Relaxed surfaces of AgInS2 (Fd-3m)

Miller indices refer to the conventional cell with roughly a = 10.9 Å. A slab's termination, or an adsorbate's site, needn't be the most stable one. Unless it was free, the lattice is the bulk crystal's, which may come from another functional.

A (311) slab (16 Ag, 16 In and 32 S atoms), relaxed in r2SCAN with the first 20 atoms held:
64
Lattice="7.6624 0 0 -3.8312 12.7066 0 0 0 27.469" pbc="T T F"
S 1.916 5.152 12.068
S 5.747 5.106 12.166
S 0.076 11.529 12.198
S 3.755 11.529 12.198
Ag 1.916 0.578 12.966
In 5.747 0.578 12.966
Ag 0 6.931 12.966
Ag 3.831 6.931 12.966
S -0.076 2.333 13.734
S 3.907 2.333 13.734
S 1.916 8.755 13.767
S -1.916 8.709 13.864
Ag 1.916 4.043 14.6
In 5.747 4.043 14.6
In 0 10.396 14.6
In 3.831 10.396 14.6
S 1.916 12.083 15.336
S -1.916 12.037 15.433
S -0.076 5.753 15.465
S 3.907 5.753 15.465
S 0.204 1.811 6.682
S -1.715 7.704 6.801
S 1.942 7.708 7.377
Ag 5.851 2.602 7.873
Ag 5.807 5.564 7.889
Ag 3.346 12.539 7.912
In 4.094 8.736 8.078
In -0.123 9.172 8.119
In 1.694 2.886 8.232
S -2.203 10.822 8.23
S 3.905 4.042 8.544
S 1.536 11.102 8.775
S 0.192 4.729 9.09
Ag 3.93 0.259 9.534
In 1.706 6.649 9.745
S 2.069 1.761 10.499
S 3.676 8.073 10.544
S -0.023 8.299 10.581
Ag -2.016 11.367 10.596
S 5.84 1.804 10.66
In 1.92 9.963 11.079
In 3.913 3.503 11.158
In -0.008 3.502 11.406
Ag 1.945 7.4 15.912
Ag 3.747 1.188 16.051
In -1.938 7.394 16.109
S 5.94 3.07 17.078
S -0.392 9.2 17.055
Ag 6.761 0.701 17.203
S 2.193 2.944 17.233
S 3.604 9.671 17.331
In 0.1 4.686 17.767
In -2.063 11.098 17.814
Ag 1.651 10.987 18.076
In 4.015 4.388 18.339
Ag 3.443 7.469 18.396
Ag 0.713 7.75 18.583
S 5.701 6.258 18.674
In 2.431 1.476 19.318
S -0.251 11.949 19.259
S 0.286 0.23 19.404
S 1.75 5.717 19.373
Ag 5.928 1.514 19.861
S 4.049 2.93 20.46

A (100) slab (8 Ag, 8 In and 16 S atoms), relaxed in r2SCAN:
32
Lattice="7.6624 0 0 0 7.6624 0 0 0 22.6347" pbc="T T F"
S 0.21 0 6.999
S 3.621 0 6.999
S 0.102 3.831 7.281
S 3.729 3.831 7.281
Ag 5.747 1.545 7.444
Ag 5.747 6.117 7.444
In 1.916 1.914 7.451
In 1.916 5.748 7.451
Ag 3.89 0 9.747
Ag 7.604 0 9.747
In 0.006 3.831 9.917
In 3.825 3.831 9.917
S 1.916 1.989 10.02
S 5.747 2.022 10.031
S 5.747 5.641 10.031
S 1.916 5.673 10.02
S 3.905 0 12.614
S 7.589 0 12.614
S 3.937 3.831 12.604
S 7.556 3.831 12.604
In 5.747 1.909 12.717
In 5.747 5.753 12.717
Ag 1.916 1.974 12.888
Ag 1.916 5.688 12.888
In 0.002 0 15.184
In 3.83 0 15.184
Ag 0.37 3.831 15.19
Ag 3.461 3.831 15.19
S 5.747 1.813 15.354
S 5.747 5.849 15.354
S 1.916 1.706 15.636
S 1.916 5.957 15.636

A (311) slab (16 Ag, 16 In and 32 S atoms), relaxed in r2SCAN with the first 28 atoms held:
64
Lattice="7.6624 0 0 -3.8312 12.7066 0 0 0 29.1026" pbc="T T F"
Ag 1.916 4.043 12.101
In 5.747 4.043 12.101
In 0 10.396 12.101
In 3.831 10.396 12.101
S 1.916 12.083 12.837
S -1.916 12.037 12.934
S -0.076 5.753 12.966
S 3.907 5.753 12.966
Ag 0 1.155 13.734
Ag 3.831 1.155 13.734
In -1.916 7.508 13.734
Ag 1.916 7.508 13.734
S 5.747 2.98 14.535
S -0.076 9.264 14.503
S 3.907 9.264 14.503
S 1.916 2.934 14.632
In 0 4.621 15.368
In 3.831 4.621 15.368
In -1.916 10.974 15.368
Ag 1.916 10.974 15.368
S 5.747 6.307 16.104
S 1.916 6.262 16.201
S -3.755 12.684 16.234
S -0.076 12.684 16.234
In 1.916 1.733 17.002
Ag 5.747 1.733 17.002
Ag 0 8.086 17.002
Ag 3.831 8.086 17.002
S 1.569 2.537 7.465
S 5.454 1.985 8.061
Ag 0.979 0.316 8.179
In 3.511 3.291 8.922
In -0.263 3.389 8.898
S -1.561 5.341 9.74
S 2.329 5.331 9.663
S 3.623 11.549 9.665
S -0.247 11.689 9.842
In 5.599 0.438 10.264
Ag 0.215 6.933 10.5
Ag 3.945 7.007 10.456
Ag 1.874 0.606 10.699
S -0.049 2.279 11.215
S 3.96 2.311 11.312
S -2.024 8.638 11.365
S 1.827 8.671 11.392
S 3.646 3.548 17.785
S 0.145 3.555 17.841
S -1.866 9.922 17.778
S 1.985 9.864 17.828
In 1.821 5.323 18.59
Ag 5.481 6.486 18.649
In 0.046 11.635 18.706
In 3.873 11.59 18.678
Ag 5.696 3.283 19.201
S 1.937 0.486 19.437
S 5.802 0.52 19.434
S 0.075 6.911 19.741
S 3.454 6.518 20.048
In 1.958 8.608 20.054
Ag -1.765 8.766 20.325
S 3.827 10.144 20.967
S 0.295 10.379 21.068
Ag -1.85 11.628 21.501
In 2.153 12.207 22.061

A (311) slab (16 Ag, 16 In and 32 S atoms), relaxed in r2SCAN with the first 28 atoms held:
64
Lattice="7.6624 0 0 -3.8312 12.7066 0 0 0 29.1026" pbc="T T F"
Ag 1.916 4.043 12.101
In 5.747 4.043 12.101
In 0 10.396 12.101
In 3.831 10.396 12.101
S 1.916 12.083 12.837
S -1.916 12.037 12.934
S -0.076 5.753 12.966
S 3.907 5.753 12.966
Ag 0 1.155 13.734
Ag 3.831 1.155 13.734
In -1.916 7.508 13.734
Ag 1.916 7.508 13.734
S 5.747 2.98 14.535
S -0.076 9.264 14.503
S 3.907 9.264 14.503
S 1.916 2.934 14.632
In 0 4.621 15.368
In 3.831 4.621 15.368
In -1.916 10.974 15.368
Ag 1.916 10.974 15.368
S 5.747 6.307 16.104
S 1.916 6.262 16.201
S -3.755 12.684 16.234
S -0.076 12.684 16.234
In 1.916 1.733 17.002
Ag 5.747 1.733 17.002
Ag 0 8.086 17.002
Ag 3.831 8.086 17.002
S 1.633 2.497 7.482
S 5.528 1.989 8.074
Ag 1.006 0.285 8.196
In 3.582 3.289 8.923
In -0.17 3.406 8.922
S -1.552 5.304 9.747
S 2.31 5.274 9.66
S 3.619 11.523 9.662
S -0.247 11.699 9.843
In 5.619 0.44 10.257
Ag 0.214 6.931 10.504
Ag 3.916 6.991 10.456
Ag 1.888 0.607 10.708
S -0.017 2.264 11.229
S 3.981 2.306 11.318
S -2.043 8.643 11.373
S 1.809 8.684 11.401
S 3.644 3.55 17.787
S 0.148 3.555 17.842
S -1.87 9.922 17.781
S 1.977 9.869 17.829
In 1.825 5.326 18.591
Ag 5.487 6.491 18.648
In 0.046 11.636 18.704
In 3.873 11.593 18.676
Ag 5.698 3.299 19.192
S 1.938 0.486 19.437
S 5.802 0.525 19.431
S 0.078 6.907 19.746
S 3.458 6.528 20.044
In 1.955 8.609 20.052
Ag -1.768 8.77 20.325
S 3.821 10.153 20.969
S 0.291 10.377 21.07
Ag -1.852 11.627 21.498
In 2.143 12.206 22.051

A (210) slab (20 Ag, 20 In and 40 S atoms), relaxed in r2SCAN with the first 32 atoms held:
80
Lattice="10.8362 0 0 -5.4181 12.1153 0 0 0 25.448" pbc="T T F"
S 0.054 10.88 10.835
In 0 4.846 10.907
S 2.655 4.774 10.931
Ag 5.418 4.846 10.907
S 8.181 4.918 10.883
Ag -2.709 10.904 10.907
In 2.709 10.904 10.907
S 5.364 10.928 10.979
S -0.054 7.245 12.046
S 8.181 1.139 12.142
In 0 1.212 12.118
Ag 5.418 1.212 12.118
S 2.655 1.284 12.094
In -2.709 7.269 12.118
Ag 2.709 7.269 12.118
S 5.472 7.293 12.19
S 0.054 3.611 13.258
In 2.709 3.635 13.33
Ag 8.127 3.635 13.33
Ag 0 9.692 13.33
In 5.418 9.692 13.33
S 2.763 9.764 13.306
S 5.364 3.659 13.402
S -2.763 9.62 13.354
Ag 2.709 0 14.541
In 8.127 0 14.541
Ag 0 6.058 14.541
In 5.418 6.058 14.541
S 8.073 6.13 14.517
S 5.364 12.091 14.469
S 5.472 0.024 14.613
S 2.763 5.986 14.565
S 4.946 10.38 6.567
S 7.72 4.144 6.746
S 2.9 3.938 7.123
S 0.268 9.775 7.166
In 5.326 4.082 7.448
In 2.753 10.004 7.494
Ag 8.897 2.445 8.045
Ag -3.983 9.874 8.058
Ag -0.073 0.219 8.157
Ag 2.631 6.087 8.443
S 2.744 0.057 8.462
S -0.104 6.046 8.549
In 8.135 5.966 8.506
In -0.172 11.909 8.522
S 7.863 0.141 8.626
S 5.587 6.255 8.631
S 5.192 2.298 9.265
In 2.598 2.533 9.3
In -0.021 8.446 9.485
S -2.603 8.399 9.563
S 2.627 8.491 9.581
S 0.048 2.382 9.677
Ag 5.271 8.492 9.834
Ag 7.257 2.666 10.462
Ag 1.839 8.237 14.986
Ag -0.147 2.411 15.614
S 5.466 8.522 15.771
S 8.045 2.413 15.867
S 2.815 2.505 15.885
In 5.397 2.458 15.962
In -2.82 8.371 16.148
S -0.226 8.606 16.183
S 0.169 4.649 16.817
S 2.445 10.763 16.822
In 2.717 4.937 16.942
S 5.314 4.857 16.899
In -0.172 11.11 16.926
Ag 8.049 4.816 17.005
S -2.674 10.847 16.986
Ag 5.345 10.685 17.291
Ag 1.435 1.03 17.39
Ag 3.479 8.459 17.403
In 8.171 0.9 17.954
In -0.092 6.821 18
S 5.686 1.128 18.282
S -2.519 6.966 18.324
S 2.302 6.759 18.702
S 10.365 0.524 18.881

A (331) slab (20 Ag, 20 In and 40 S atoms), relaxed in r2SCAN with the first 28 atoms held:
80
Lattice="7.6624 0 0 3.8312 16.6997 0 0 0 26.904" pbc="T T F"
In 3.831 0.879 11.563
In 7.662 0.879 11.563
Ag 5.747 9.229 11.563
In 9.578 9.229 11.563
S 1.916 6.662 12.246
S 3.907 14.994 12.172
S 7.586 14.994 12.172
S 5.747 6.557 12.271
Ag 1.916 3.955 12.806
In 5.747 3.955 12.806
Ag 3.831 12.305 12.806
Ag 7.662 12.305 12.806
S 5.747 1.353 13.341
S 1.916 1.249 13.366
S 3.755 9.616 13.44
S 7.738 9.616 13.44
In 3.831 7.031 14.049
In 7.662 7.031 14.049
In 5.747 15.381 14.049
Ag 9.578 15.381 14.049
S 3.907 4.447 14.658
S 7.586 4.447 14.658
S 5.747 12.814 14.732
S 9.578 12.71 14.757
Ag 3.831 1.758 15.292
Ag 7.662 1.758 15.292
Ag 5.747 10.108 15.292
In 9.578 10.108 15.292
S 3.297 2.264 7.265
S 9.474 10.927 7.263
S 1.833 6.268 7.498
Ag 4.121 5.787 7.735
Ag 7.45 16.568 7.786
S 6.313 4.946 8.021
In 9.59 8.576 8.082
S 4.277 13.783 8.178
Ag 10.146 15.424 8.261
S 7.837 14.136 8.546
In 5.05 3.021 8.822
Ag 1.566 2.864 8.953
In 3.677 11.555 9.087
In 7.843 11.582 9.113
S 3.869 9.062 9.647
S 5.822 0.71 9.703
S 7.69 8.959 9.734
Ag 6.296 6.66 9.782
S 1.894 0.326 9.871
Ag 1.439 5.558 9.887
In 5.807 14.483 10.135
S 5.852 11.92 10.708
Ag 9.548 14.38 10.684
S 7.795 3.438 11.036
S 9.622 11.786 10.997
S 3.899 3.443 11.074
S 1.879 7.544 15.791
S 5.622 7.421 15.944
S 7.643 15.697 15.883
S 3.877 15.802 16.321
In 5.715 4.936 16.621
In 7.718 13.098 16.625
In 3.858 13.263 16.612
Ag 2.014 4.937 16.653
S 3.854 10.704 16.92
S 5.853 2.254 17.099
S 1.913 1.947 17.191
S 7.742 10.504 17.252
In 6.041 16.063 17.825
Ag 4.439 8.161 18.045
Ag 9.568 16.155 17.974
S 7.647 5.387 18.368
S 5.823 13.531 18.372
Ag 1.75 7.242 18.467
S 9.629 13.374 18.482
S 3.934 4.93 18.567
In 3.897 2.493 18.683
In 7.753 2.954 18.701
Ag 5.679 10.838 18.712
In 9.75 10.879 18.753
S 3.877 0.197 19.603
S 2.939 8.915 19.92

A (331) slab (20 Ag, 20 In and 40 S atoms), relaxed in r2SCAN with the first 28 atoms held:
80
Lattice="7.6624 0 0 3.8312 16.6997 0 0 0 26.904" pbc="T T F"
In 3.831 0.879 11.563
In 7.662 0.879 11.563
Ag 5.747 9.229 11.563
In 9.578 9.229 11.563
S 1.916 6.662 12.246
S 3.907 14.994 12.172
S 7.586 14.994 12.172
S 5.747 6.557 12.271
Ag 1.916 3.955 12.806
In 5.747 3.955 12.806
Ag 3.831 12.305 12.806
Ag 7.662 12.305 12.806
S 5.747 1.353 13.341
S 1.916 1.249 13.366
S 3.755 9.616 13.44
S 7.738 9.616 13.44
In 3.831 7.031 14.049
In 7.662 7.031 14.049
In 5.747 15.381 14.049
Ag 9.578 15.381 14.049
S 3.907 4.447 14.658
S 7.586 4.447 14.658
S 5.747 12.814 14.732
S 9.578 12.71 14.757
Ag 3.831 1.758 15.292
Ag 7.662 1.758 15.292
Ag 5.747 10.108 15.292
In 9.578 10.108 15.292
S 3.296 2.258 7.27
S 9.472 10.925 7.261
S 1.84 6.262 7.506
Ag 4.131 5.788 7.733
Ag 7.456 16.567 7.797
S 6.321 4.941 8.013
In 9.591 8.573 8.085
S 4.287 13.779 8.175
Ag 10.165 15.424 8.266
S 7.846 14.14 8.559
In 5.055 3.023 8.822
Ag 1.567 2.853 8.957
In 3.679 11.552 9.085
In 7.845 11.578 9.115
S 3.872 9.061 9.643
S 5.822 0.711 9.698
S 7.691 8.954 9.733
Ag 6.307 6.648 9.785
S 1.894 0.327 9.866
Ag 1.46 5.551 9.895
In 5.806 14.478 10.145
S 5.855 11.914 10.706
Ag 9.549 14.383 10.688
S 7.8 3.44 11.029
S 9.625 11.786 10.993
S 3.901 3.444 11.067
S 1.879 7.547 15.79
S 5.624 7.412 15.936
S 7.637 15.701 15.871
S 3.868 15.791 16.274
Ag 2.007 4.869 16.613
In 5.752 4.927 16.645
In 7.716 13.112 16.627
In 3.856 13.267 16.614
S 3.854 10.707 16.92
S 5.838 2.281 17.062
S 1.832 1.936 17.241
S 7.735 10.514 17.242
In 6.04 16.091 17.819
Ag 9.593 16.188 17.945
Ag 4.415 8.154 18.027
S 7.724 5.307 18.31
S 5.816 13.555 18.367
S 3.931 4.941 18.537
Ag 1.721 7.219 18.474
S 9.625 13.376 18.481
In 3.873 2.49 18.634
Ag 5.678 10.857 18.704
In 9.743 10.881 18.749
In 7.655 2.852 18.915
S 3.915 0.201 19.575
S 2.916 8.906 19.903
